Relaxed structures from a DFT study of these cases:
- a Ga dangling bond (backed by three N) with added F near the interface of Al2O3 on Al0.25Ga0.75N(0001)
- a Ga dangling bond (backed by three N) near the interface of Al2O3 on Al0.25Ga0.75N(0001)

They can include metastable forms and reference structures, such as a clean host or a free molecule. Learned potentials proposed many of the starting structures, and made any amorphous part.

A periodic cell (Al71FGa56H4N75O79, charge +1), relaxed in r2SCAN:
286
Lattice="11.4785 0 0 -0.4415 11.47 0 -0.3357 -0.4538 23.5157" pbc="T T T"
N 3.505 0.87 0.015
N 5.59 3.177 0.015
N 0.799 10.076 0.043
N 8.732 2.392 0.141
N 2.533 3.983 0.125
N 10.952 4.788 0.105
N 7.85 5.488 0.058
N 0.369 1.676 0.206
N 4.721 6.271 0.191
N 6.933 8.578 0.175
N 3.963 9.304 0.23
N 6.563 0.141 0.278
N 1.739 7.065 0.267
N 10.045 7.834 0.318
N 9.131 10.91 0.321
Al 5.217 1.447 0.658
Ga 2.195 2.164 0.717
Ga 10.48 3.003 0.737
Ga 7.358 3.715 0.666
Ga 2.57 10.582 0.704
Ga 4.329 4.449 0.75
Ga 1.22 5.241 0.794
Ga 9.574 5.993 0.796
Ga 6.545 6.752 0.766
Al 3.494 7.551 0.82
Ga 0.358 8.338 0.832
Al 5.677 9.82 0.834
Ga 10.968 11.33 0.798
Al 8.302 0.709 0.859
Ga 8.675 9.083 0.886
N 5.242 1.383 2.595
N 8.265 0.673 2.742
N 2.19 2.124 2.734
N 10.518 2.967 2.699
N 7.399 3.724 2.674
N 4.31 4.466 2.722
N 6.52 6.787 2.728
N 3.401 7.523 2.711
N 5.669 9.877 2.727
N 2.562 10.607 2.664
N 1.237 5.285 2.756
N 9.61 6.01 2.757
N 0.395 8.296 2.779
N 8.731 9.086 2.808
N 10.966 11.372 2.755
Al 3.541 0.855 3.142
Al 6.537 0.162 3.304
Ga 8.729 2.471 3.331
Ga 5.644 3.181 3.288
Ga 2.545 3.957 3.332
Ga 7.831 5.497 3.344
Ga 4.755 6.258 3.338
Ga 3.887 9.314 3.314
Ga 0.364 1.701 3.356
Ga 10.941 4.744 3.372
Al 1.683 7.035 3.352
Ga 10.071 7.801 3.367
Ga 6.96 8.565 3.389
Ga 0.819 10.101 3.372
Ga 9.179 10.883 3.38
N 3.882 0.512 5.051
N 6.558 0.141 5.215
N 0.155 1.785 5.327
N 8.703 2.484 5.299
N 5.618 3.214 5.261
N 2.499 4.044 5.301
N 10.897 4.723 5.346
N 7.802 5.548 5.304
N 4.799 6.268 5.303
N 1.657 7.067 5.256
N 10.034 7.846 5.324
N 7.003 8.546 5.345
N 3.89 9.264 5.273
N 0.848 10.13 5.329
N 9.19 10.836 5.34
F 2.459 1.054 5.412
Ga 8.31 0.669 5.923
Ga 5.337 1.451 5.943
Ga 7.379 3.76 5.915
Ga 4.3 4.492 5.908
Ga 9.582 6.05 5.922
Al 6.524 6.8 5.904
Ga 3.442 7.512 5.917
Ga 0.333 8.344 5.928
Al 8.736 9.086 5.925
Ga 5.651 9.832 5.904
Al 2.611 10.446 5.921
Ga -0.083 -0.07 5.968
Al 10.365 3.005 5.957
Ga 1.169 5.353 5.953
Ga 1.664 2.604 6.164
N 4.249 4.502 7.845
N 6.521 6.815 7.794
N 8.747 9.108 7.822
N 2.573 10.614 7.798
N -0.062 -0.031 7.924
N 8.272 0.714 7.881
N 5.147 1.462 7.852
N 10.462 2.926 7.869
N 7.414 3.712 7.87
N 1.231 5.248 7.93
N 9.601 6.029 7.865
N 3.423 7.624 7.868
N 0.339 8.333 7.879
N 5.58 9.88 7.851
N 1.994 2.292 8.004
Ga 4.754 6.31 8.429
Ga 6.959 8.623 8.444
Ga 6.494 0.188 8.512
Ga 3.372 0.938 8.489
Al 8.716 2.459 8.481
Ga 5.613 3.256 8.464
Al 2.563 4.027 8.547
Ga 10.882 4.741 8.526
Ga 7.827 5.536 8.478
Ga 1.667 7.077 8.522
Ga 10.049 7.807 8.514
Al 3.859 9.378 8.477
Ga 0.8 10.108 8.537
Ga 9.183 10.888 8.507
Al 0.269 1.698 8.605
N 4.759 6.29 10.343
N 8.759 2.474 10.359
N 5.59 3.284 10.388
N 2.644 4.007 10.429
N 7.801 5.546 10.423
N 6.928 8.709 10.375
N 3.846 9.426 10.365
N 9.202 10.893 10.45
N 6.443 0.215 10.463
N 3.347 0.908 10.457
N 0.277 1.692 10.526
N 10.863 4.708 10.49
N 1.682 7.046 10.487
N 10.054 7.771 10.457
N 0.84 10.06 10.497
Ga 7.393 3.728 10.935
Ga 1.217 5.224 10.917
Ga 5.106 1.524 11.034
Al 4.378 4.579 11.015
Ga 6.495 6.877 10.97
Ga 3.486 7.611 10.987
Ga 8.736 9.116 11.012
Al 5.585 9.916 11
Ga 8.264 0.69 11.078
Ga 2.068 2.244 11.083
Al 10.435 2.946 11.073
Al 2.543 10.614 11.108
Ga -0.076 -0.18 11.204
Ga 9.528 6.024 11.188
Ga 0.329 8.273 11.158
H 8.283 0.674 12.61
O 1.16 5.003 12.735
O 6.595 7.356 12.731
O 5.327 9.918 12.735
O 4.721 2.03 12.847
O 7.329 3.37 12.76
O 4.747 4.777 12.765
O 3.868 7.488 12.784
O 9.064 8.962 12.829
O 10.394 2.99 12.888
O 2.584 10.796 12.897
O 1.861 2.433 12.996
O 8.997 6.11 13.014
O -0.25 10.723 12.993
O 0.23 7.879 13.051
Al 5.685 3.389 13.641
Al 8.153 7.65 13.569
Al 0.502 3.579 13.687
Al 5.319 8.305 13.708
Al 8.748 2.856 13.77
Al 3.988 6.045 13.814
Al 0.835 6.384 13.802
Al 4.156 10.75 13.841
Al 3.309 2.171 13.996
Al 10.57 9.188 13.963
Al 1.138 11.155 14.19
O 8.692 1.278 14.625
O -0.364 5.348 14.603
O 2.406 6.177 14.665
O 5.551 0.409 14.819
O 4.146 3.539 14.846
Al 9.333 5.704 14.806
O 6.966 8.568 14.763
O 5.103 6.786 14.924
O 4.235 9.315 14.869
O 3.105 0.679 14.989
O 9.606 7.602 14.989
O 0.442 0.804 15.063
O 6.695 2.913 15.089
O 9.031 3.954 15.069
O 0.751 9.647 15.121
O 9.476 10.194 15.126
Al 10.169 0.447 15.265
Al 7.05 1.086 15.446
O 0.868 3.357 15.412
O 7.524 5.854 15.524
Al 8.003 9.55 15.857
Al 6.513 7.238 16.018
Al 7.5 4.141 16.191
Al -0.114 4.743 16.341
Al 4.52 0.756 16.36
Al 2.355 6.355 16.435
O 7.27 11.018 16.422
Al 0.556 1.93 16.56
Al 4.349 3.866 16.589
Al 4.032 9.032 16.56
O 2.518 8.103 16.742
O 10.312 1.282 16.788
O 9.747 5.694 16.823
Al 0.993 9.118 16.776
O 0.735 6.151 16.882
Al 9.652 7.477 16.913
O 6.151 1.348 17.046
O 7.991 8.17 16.986
O 3.811 2.268 17.124
O 5.93 4.426 17.228
O 5.313 7.95 17.226
O 3.267 5.115 17.296
O 10.81 8.782 17.3
O 3.957 10.664 17.301
O -0.206 3.412 17.556
O 8.489 3.704 17.673
Al 7.161 0.299 17.945
O 1.517 1.325 17.997
Al 9.61 2.386 17.959
O 1.577 9.81 18.363
Al 9.081 5.249 18.56
O 8.486 1.114 18.664
Al 3.26 2.229 18.803
O 9.731 7.119 18.869
Al 5.071 7.577 18.945
Al 10.276 9.204 18.977
Al 1.522 -0.086 19.101
Al 5.891 4.542 19.051
O 5.902 10.706 19.094
O 2.106 3.588 19.213
Al 2.926 5.216 19.244
O 8.682 10.022 19.203
Al 4.088 10.57 19.214
O -0.629 10.918 19.183
Al 0.28 3.357 19.338
O 4.649 5.914 19.31
O 3.749 8.728 19.272
O 1.691 6.558 19.356
O 3.4 0.525 19.474
O 10.561 2.058 19.485
O 4.787 3.183 19.521
O 10.643 4.838 19.506
Al 1.951 8.363 19.517
Al 9.849 0.387 19.561
O 7.529 5.125 19.569
Al -0.173 6.572 19.69
Al 7.11 9.599 19.716
O 6.506 8.003 19.798
O 0.127 8.428 19.947
O 1.583 -0.35 21.02
O 6.713 1.975 21.21
O 0.546 3.512 21.222
O 3.04 5.029 21.176
O 3.989 10.525 21.19
O 9.298 0.517 21.291
O 2.051 8.579 21.34
O 3.406 2.195 21.431
Al 5.227 2.842 21.394
O 5.798 4.663 21.407
Al 3.185 0.369 21.532
O 8.932 3.757 21.464
Al 7.592 5.037 21.497
O 10.831 6.285 21.459
O 7.235 9.666 21.491
O 8.025 6.829 21.597
O 4.833 7.541 21.586
O 10.019 9.183 21.606
Al 0.471 9.505 21.607
Al 2.238 3.543 21.749
Al 10.591 4.459 21.695
Al 6.632 7.978 21.74
Al 8.335 2.027 21.753
Al 4.474 5.797 21.833
Al 3.68 8.905 21.876
Al 9.632 7.448 22.004
Al 8.751 10.383 22.015
H 0.033 1.202 22.699
H 6.276 -0.353 22.769
H 1.361 6.629 22.761

A periodic cell (Al71FGa56H4N75O79, charge -1), relaxed in r2SCAN:
286
Lattice="11.4785 0 0 -0.4415 11.47 0 -0.3357 -0.4538 23.5157" pbc="T T T"
N 5.577 3.187 0.007
N 0.798 10.09 0.036
N 8.717 2.4 0.129
N 2.53 4.005 0.104
N 10.948 4.803 0.096
N 7.842 5.499 0.051
N 0.352 1.687 0.168
N 4.711 6.295 0.193
N 6.918 8.597 0.173
N 3.95 9.33 0.239
N 6.54 0.161 0.289
N 1.741 7.08 0.255
N 10.034 7.847 0.304
N 9.111 10.923 0.31
Al 5.184 1.462 0.698
Ga 2.179 2.182 0.704
Ga 10.47 3.012 0.729
Ga 7.348 3.724 0.678
Ga 2.564 10.625 0.742
Ga 4.321 4.468 0.759
Ga 1.22 5.257 0.795
Ga 9.569 6.005 0.801
Ga 6.538 6.768 0.777
Al 3.486 7.579 0.842
Ga 0.353 8.345 0.827
Ga 10.955 11.343 0.787
Al 8.283 0.721 0.868
Ga 8.665 9.096 0.892
Al 5.662 9.84 0.856
N 5.194 1.405 2.623
N 8.242 0.687 2.742
N 2.152 2.174 2.664
N 10.503 2.982 2.67
N 7.395 3.734 2.67
N 4.314 4.496 2.713
N 1.236 5.303 2.742
N 9.605 6.016 2.749
N 6.518 6.804 2.728
N 3.393 7.567 2.726
N 5.653 9.898 2.739
N 2.547 10.673 2.687
N 10.945 11.373 2.719
N 0.385 8.285 2.753
N 8.719 9.094 2.804
Al 6.504 0.19 3.331
Al 3.465 0.942 3.293
Ga 0.356 1.707 3.327
Ga 8.732 2.48 3.343
Ga 5.637 3.197 3.31
Ga 2.545 3.973 3.334
Ga 10.946 4.748 3.37
Ga 7.827 5.506 3.353
Ga 4.745 6.291 3.352
Al 1.678 7.043 3.368
Ga 10.065 7.808 3.374
Ga 6.945 8.588 3.406
Ga 3.853 9.382 3.361
Ga 0.802 10.098 3.361
Ga 9.167 10.896 3.388
N 6.538 0.179 5.231
N 3.502 0.94 5.153
N 0.265 1.771 5.246
N 8.769 2.485 5.302
N 5.654 3.236 5.267
N 2.548 3.994 5.282
N 10.921 4.721 5.331
N 7.806 5.551 5.305
N 4.791 6.328 5.307
N 1.668 7.022 5.264
N 10.014 7.83 5.324
N 3.814 9.414 5.308
N 0.789 10.035 5.261
N 9.162 10.838 5.334
N 6.979 8.568 5.354
Ga 8.29 0.68 5.922
Ga 5.193 1.44 5.875
Ga 2.104 2.194 5.924
Al 10.495 2.968 5.926
Ga 7.413 3.741 5.912
Ga 4.318 4.514 5.886
Ga 1.225 5.253 5.947
Ga 9.599 6.029 5.916
Al 6.526 6.812 5.905
Ga 3.421 7.603 5.917
Ga 0.337 8.305 5.915
Al 8.729 9.091 5.927
Ga 5.613 9.878 5.915
Ga -0.078 -0.084 5.951
Al 2.489 10.696 5.956
F 1.745 0.409 6.649
N 5.158 1.444 7.841
N 10.497 2.908 7.847
N 4.284 4.502 7.832
N 6.543 6.802 7.795
N 8.752 9.089 7.828
N 8.271 0.707 7.886
N 7.442 3.699 7.87
N 1.256 5.246 7.929
N 9.623 6.012 7.862
N 3.45 7.603 7.876
N 0.351 8.318 7.878
N 5.608 9.862 7.87
N 2.647 10.527 7.92
N 11.34 -0.073 7.972
N 2.074 2.316 7.994
Ga 5.628 3.228 8.431
Ga 4.773 6.291 8.413
Ga 6.975 8.608 8.439
Ga 6.491 0.19 8.495
Ga 3.383 0.915 8.506
Al 0.34 1.687 8.53
Al 8.753 2.445 8.455
Al 2.587 4.01 8.505
Ga 10.917 4.717 8.494
Ga 7.848 5.519 8.463
Ga 1.684 7.068 8.503
Ga 10.067 7.796 8.499
Al 3.901 9.336 8.512
Ga 0.818 10.105 8.534
Ga 9.161 10.877 8.525
N 8.783 2.466 10.346
N 4.781 6.277 10.339
N 5.611 3.269 10.377
N 2.669 4.006 10.421
N 7.821 5.534 10.417
N 6.949 8.688 10.381
N 3.882 9.392 10.41
N 6.46 0.2 10.468
N 3.375 0.891 10.495
N 0.307 1.684 10.5
N 10.883 4.696 10.476
N 1.699 7.035 10.489
N 10.069 7.759 10.456
N 0.854 10.045 10.516
N 9.196 10.882 10.48
Ga 7.413 3.712 10.911
Ga 1.238 5.208 10.895
Ga 5.126 1.512 11.025
Ga 2.092 2.237 11.043
Al 10.465 2.929 11.038
Al 4.398 4.565 10.993
Ga 6.514 6.86 10.959
Ga 3.504 7.585 10.988
Ga 8.753 9.101 11.007
Al 5.613 9.9 11.002
Ga 8.273 0.689 11.071
Ga 0.346 8.263 11.143
Al 2.565 10.594 11.107
Ga -0.06 -0.181 11.176
Ga 9.549 6.007 11.165
H 8.279 0.736 12.606
O 1.155 4.991 12.728
O 6.605 7.326 12.733
O 5.368 9.893 12.747
O 7.351 3.377 12.754
O 4.761 4.766 12.754
O 3.877 7.462 12.795
O 9.071 8.956 12.833
O 4.752 2.028 12.856
O 10.416 2.973 12.872
O 2.606 10.783 12.916
O 1.883 2.423 12.986
O 9.014 6.104 13.007
O -0.243 10.731 12.995
O 0.237 7.881 13.056
Al 5.706 3.393 13.621
Al 8.164 7.638 13.558
Al 8.774 2.847 13.742
Al 0.531 3.545 13.658
Al 5.329 8.273 13.7
Al 3.992 6.015 13.815
Al 0.836 6.375 13.785
Al 4.186 10.717 13.827
Al 10.581 9.199 13.94
Al 3.332 2.173 13.98
Al 1.151 11.164 14.18
O 8.694 1.282 14.631
O -0.363 5.372 14.615
O 2.403 6.165 14.662
O 5.546 0.393 14.817
O 4.144 3.557 14.841
Al 9.337 5.7 14.793
O 6.968 8.55 14.76
O 5.106 6.758 14.931
O 4.247 9.292 14.868
O 3.095 0.711 15.006
O 9.594 7.598 14.994
O 0.442 0.81 15.051
O 6.685 2.91 15.088
O 9.034 3.946 15.054
O 0.762 9.663 15.125
O 9.482 10.191 15.122
Al 10.174 0.444 15.255
Al 7.045 1.084 15.433
O 0.861 3.359 15.398
O 7.529 5.844 15.526
Al 8.007 9.538 15.843
Al 6.514 7.226 16.015
Al 7.503 4.133 16.181
Al -0.115 4.741 16.33
Al 4.507 0.758 16.35
Al 2.351 6.35 16.429
O 7.267 11.006 16.407
Al 0.559 1.929 16.546
Al 4.356 3.87 16.583
Al 4.03 9.027 16.557
O 2.513 8.1 16.737
O 10.317 1.272 16.782
O 9.746 5.691 16.826
Al 0.994 9.125 16.772
O 0.742 6.131 16.905
Al 9.65 7.474 16.905
O 6.15 1.339 17.036
O 7.988 8.168 16.987
O 3.82 2.276 17.131
O 5.936 4.425 17.229
O 5.314 7.948 17.221
O 3.274 5.119 17.29
O 10.813 8.779 17.295
O 3.952 10.662 17.291
O -0.209 3.406 17.544
O 8.49 3.698 17.665
Al 7.163 0.29 17.929
Al 9.615 2.383 17.945
O 1.511 1.323 17.984
O 1.575 9.815 18.358
O 8.486 1.11 18.644
Al 9.079 5.247 18.553
Al 3.277 2.242 18.814
O 9.728 7.13 18.865
Al 5.068 7.582 18.941
Al 10.272 9.2 18.974
Al 1.519 -0.08 19.094
Al 5.892 4.55 19.053
O 5.9 10.705 19.082
O 2.104 3.595 19.198
Al 2.928 5.222 19.238
O 3.745 8.733 19.249
O 8.676 10.023 19.187
Al 4.083 10.573 19.208
O -0.634 10.918 19.174
Al 0.277 3.365 19.327
O 4.649 5.921 19.297
O 1.695 6.565 19.358
O 3.403 0.531 19.459
O 10.559 2.06 19.476
O 4.787 3.197 19.521
O 10.645 4.846 19.483
Al 1.95 8.37 19.517
Al 9.845 0.388 19.552
O 7.53 5.13 19.564
Al -0.175 6.576 19.68
Al 7.107 9.599 19.709
O 6.5 8.006 19.794
O 0.127 8.431 19.942
O 1.582 -0.341 21.004
O 6.708 1.996 21.192
O 0.543 3.53 21.205
O 3.042 5.039 21.163
O 3.983 10.531 21.176
O 9.284 0.524 21.274
O 2.052 8.593 21.333
O 3.395 2.207 21.406
Al 5.223 2.855 21.416
O 5.791 4.683 21.402
O 10.816 6.291 21.442
Al 3.18 0.379 21.539
O 8.93 3.767 21.454
Al 7.587 5.049 21.509
O 7.227 9.676 21.479
O 8.014 6.844 21.589
O 4.819 7.558 21.578
O 10.01 9.197 21.589
Al 0.472 9.519 21.614
Al 2.234 3.558 21.745
Al 10.588 4.468 21.703
Al 6.62 7.992 21.749
Al 8.325 2.037 21.753
Al 4.464 5.814 21.846
Al 3.671 8.924 21.897
Al 9.623 7.46 21.997
Al 8.739 10.393 22.013
H 0.01 1.211 22.662
H 1.381 6.642 22.75
H 6.24 -0.325 22.781
N 3.158 0.435 23.506

A periodic cell (Al71FGa56H4N75O79, charge +1), relaxed in r2SCAN:
286
Lattice="11.4785 0 0 -0.4415 11.47 0 -0.3357 -0.4538 23.5157" pbc="T T T"
N 3.466 0.885 0.032
N 5.573 3.197 0.04
N 0.752 10.08 0.018
N 2.517 4.02 0.098
N 10.934 4.798 0.108
N 7.834 5.506 0.057
N 0.318 1.683 0.165
N 8.702 2.396 0.151
N 4.702 6.3 0.196
N 6.91 8.597 0.177
N 3.943 9.325 0.223
N 6.522 0.161 0.287
N 1.725 7.088 0.274
N 10.02 7.848 0.317
N 9.088 10.926 0.33
Al 5.184 1.467 0.631
Ga 2.128 2.212 0.637
Ga 10.447 3.014 0.741
Ga 7.351 3.735 0.673
Ga 2.518 10.565 0.658
Ga 4.308 4.48 0.75
Ga 1.203 5.264 0.792
Ga 9.559 6.007 0.799
Ga 6.532 6.771 0.772
Al 3.478 7.581 0.838
Ga 0.33 8.346 0.834
Al 5.655 9.838 0.848
Ga 10.929 11.338 0.788
Al 8.255 0.72 0.895
Ga 8.65 9.095 0.898
N 5.246 1.594 2.588
N 2.093 2.197 2.649
N 2.464 10.605 2.614
N 10.496 2.974 2.7
N 7.437 3.774 2.671
N 4.288 4.549 2.716
N 6.519 6.806 2.733
N 3.386 7.595 2.732
N 5.65 9.889 2.735
N 10.929 11.375 2.741
N 8.206 0.679 2.78
N 1.235 5.305 2.754
N 9.62 6.024 2.755
N 0.372 8.294 2.78
N 8.715 9.096 2.818
Al 3.339 0.888 2.911
Ga 0.325 1.7 3.339
Ga 5.676 3.351 3.292
Ga 2.545 3.982 3.321
Ga 4.739 6.331 3.346
Ga 3.853 9.417 3.337
Ga 8.714 2.472 3.354
Ga 10.944 4.75 3.372
Ga 7.851 5.534 3.355
Al 1.678 7.052 3.361
Ga 10.057 7.808 3.377
Ga 6.944 8.582 3.404
Ga 0.761 10.091 3.375
Ga 9.144 10.896 3.398
Al 6.483 0.13 3.453
N 4.772 0.84 3.939
N 5.71 3.297 5.246
N 0.288 1.719 5.311
N 8.795 2.477 5.318
N 2.562 3.957 5.286
N 10.945 4.705 5.341
N 7.839 5.561 5.311
N 4.801 6.323 5.308
N 1.68 7.038 5.267
N 10.038 7.827 5.332
N 3.849 9.423 5.303
N 0.821 10.085 5.33
N 6.747 0.093 5.352
N 7.003 8.545 5.358
N 9.244 10.814 5.351
F 3 0.742 5.663
Ga 5.434 1.461 5.74
Ga 7.466 3.766 5.928
Ga 4.341 4.513 5.896
Ga 9.62 6.028 5.93
Al 6.546 6.802 5.913
Ga 3.446 7.58 5.918
Ga 0.331 8.295 5.944
Al 8.747 9.077 5.937
Ga -0.059 -0.106 5.982
Ga 8.42 0.663 5.991
Al 10.483 2.972 5.955
Ga 1.228 5.28 5.952
Ga 5.673 9.849 5.955
Al 2.487 10.457 6.034
Ga 1.894 2.365 6.074
N 5.155 1.429 7.72
N 4.276 4.488 7.828
N 6.547 6.797 7.8
N 8.766 9.091 7.835
N -0.035 -0.059 7.937
N 8.328 0.704 7.933
N 10.513 2.901 7.867
N 7.454 3.69 7.875
N 1.265 5.222 7.924
N 9.629 6.002 7.871
N 3.443 7.614 7.87
N 0.353 8.304 7.892
N 5.592 9.851 7.89
N 2.567 10.562 7.881
N 2.047 2.241 7.97
Ga 5.634 3.212 8.409
Ga 4.775 6.292 8.421
Ga 6.511 0.188 8.468
Ga 3.416 0.91 8.484
Al 8.765 2.448 8.492
Al 2.589 3.987 8.515
Ga 10.919 4.717 8.522
Ga 7.849 5.517 8.482
Ga 1.689 7.049 8.521
Ga 10.063 7.781 8.525
Ga 6.981 8.604 8.46
Al 3.876 9.351 8.512
Ga 9.214 10.867 8.536
Al 0.318 1.677 8.592
Ga 0.799 10.072 8.586
N 5.609 3.255 10.349
N 4.778 6.272 10.336
N 6.457 0.204 10.435
N 8.789 2.463 10.368
N 2.665 3.98 10.408
N 7.82 5.528 10.425
N 6.952 8.689 10.388
N 3.864 9.401 10.392
N 3.377 0.886 10.456
N 0.307 1.674 10.52
N 10.888 4.69 10.489
N 1.702 7.024 10.489
N 10.071 7.75 10.467
N 0.853 10.036 10.532
N 9.225 10.875 10.473
Ga 7.408 3.707 10.92
Ga 1.244 5.198 10.911
Ga 5.129 1.507 11.028
Al 4.4 4.554 10.988
Ga 6.513 6.856 10.973
Ga 3.504 7.585 10.993
Ga 8.757 9.097 11.024
Al 5.609 9.904 10.992
Ga 8.275 0.676 11.066
Ga 2.095 2.224 11.076
Al 10.465 2.928 11.072
Al 2.563 10.596 11.119
Ga -0.057 -0.19 11.22
Ga 9.547 6.001 11.19
Ga 0.346 8.246 11.171
H 8.261 0.658 12.6
O 7.341 3.359 12.75
O 4.764 4.762 12.742
O 1.177 4.989 12.734
O 6.61 7.33 12.736
O 5.358 9.9 12.732
O 4.734 2.028 12.839
O 3.885 7.465 12.789
O 9.08 8.951 12.84
O 10.412 2.974 12.888
O 2.606 10.796 12.909
O 1.873 2.422 12.99
O 9.013 6.097 13.015
O -0.238 10.724 13.011
O 0.245 7.87 13.063
Al 5.699 3.385 13.626
Al 8.167 7.636 13.572
Al 0.517 3.566 13.686
Al 5.334 8.28 13.704
Al 8.761 2.847 13.759
Al 4.002 6.017 13.812
Al 0.847 6.369 13.802
Al 4.185 10.725 13.826
Al 3.321 2.17 13.988
Al 10.582 9.186 13.97
Al 1.149 11.163 14.203
O 8.691 1.272 14.619
O -0.356 5.337 14.601
O 2.418 6.166 14.663
O 5.543 0.403 14.81
O 4.147 3.553 14.833
Al 9.343 5.693 14.805
O 6.972 8.556 14.761
O 5.112 6.763 14.927
O 4.25 9.299 14.862
O 3.091 0.701 15.004
O 9.616 7.592 14.992
O 0.439 0.805 15.068
O 6.692 2.91 15.083
O 9.033 3.944 15.065
O 0.758 9.651 15.13
O 9.479 10.188 15.133
Al 10.168 0.443 15.265
Al 7.045 1.083 15.435
O 0.878 3.354 15.415
O 7.534 5.85 15.524
Al 8.001 9.546 15.854
Al 6.517 7.23 16.019
Al 7.499 4.136 16.182
Al 4.507 0.758 16.349
Al -0.106 4.743 16.34
Al 2.36 6.358 16.428
O 7.261 11.013 16.415
Al 0.553 1.932 16.557
Al 4.346 3.871 16.578
Al 4.033 9.033 16.552
O 2.521 8.105 16.745
O 10.307 1.285 16.787
O 9.753 5.69 16.825
Al 0.993 9.115 16.78
O 0.739 6.157 16.872
Al 9.655 7.473 16.906
O 6.142 1.345 17.034
O 7.992 8.165 16.985
O 3.808 2.276 17.119
O 5.925 4.429 17.218
O 5.313 7.954 17.223
O 3.259 5.112 17.297
O 10.809 8.78 17.304
O 3.943 10.665 17.293
O -0.208 3.415 17.557
O 8.481 3.706 17.671
Al 7.151 0.3 17.935
O 1.514 1.332 18
Al 9.601 2.388 17.955
O 1.569 9.814 18.368
Al 9.07 5.251 18.556
O 8.473 1.118 18.657
Al 3.24 2.233 18.788
O 9.72 7.125 18.869
Al 5.064 7.585 18.941
Al 5.881 4.551 19.036
Al 10.254 9.203 18.973
Al 1.503 -0.083 19.099
O 5.886 10.715 19.087
O 2.095 3.593 19.229
Al 2.918 5.226 19.236
O 8.662 10.029 19.197
Al 4.073 10.576 19.203
O -0.646 10.919 19.181
Al 0.264 3.364 19.34
O 4.642 5.922 19.3
O 3.74 8.734 19.275
O 1.675 6.566 19.355
O 3.39 0.535 19.476
O 10.549 2.059 19.484
O 4.774 3.195 19.517
O 10.628 4.844 19.508
Al 1.94 8.368 19.519
Al 9.832 0.39 19.561
O 7.515 5.128 19.569
Al -0.19 6.577 19.695
Al 7.091 9.61 19.715
O 6.495 8.012 19.798
O 0.109 8.437 19.954
O 1.565 -0.338 21.016
O 6.687 1.979 21.22
O 0.526 3.522 21.221
O 3.031 5.052 21.167
O 3.974 10.539 21.191
O 9.276 0.527 21.29
O 2.035 8.594 21.339
O 3.396 2.206 21.44
Al 5.209 2.859 21.379
O 5.778 4.673 21.417
Al 3.17 0.38 21.512
O 8.91 3.761 21.47
Al 7.573 5.048 21.5
O 10.807 6.294 21.461
O 7.202 9.685 21.49
O 8.002 6.841 21.596
O 4.818 7.554 21.583
O 9.98 9.197 21.598
Al 0.44 9.511 21.59
Al 2.225 3.567 21.722
Al 10.57 4.467 21.698
Al 6.613 7.993 21.742
Al 8.309 2.031 21.762
Al 4.459 5.815 21.841
Al 3.667 8.917 21.87
Al 9.607 7.461 22.003
Al 8.715 10.396 22.023
H -0.057 1.201 22.66
H 6.243 -0.338 22.779
H 1.359 6.655 22.768
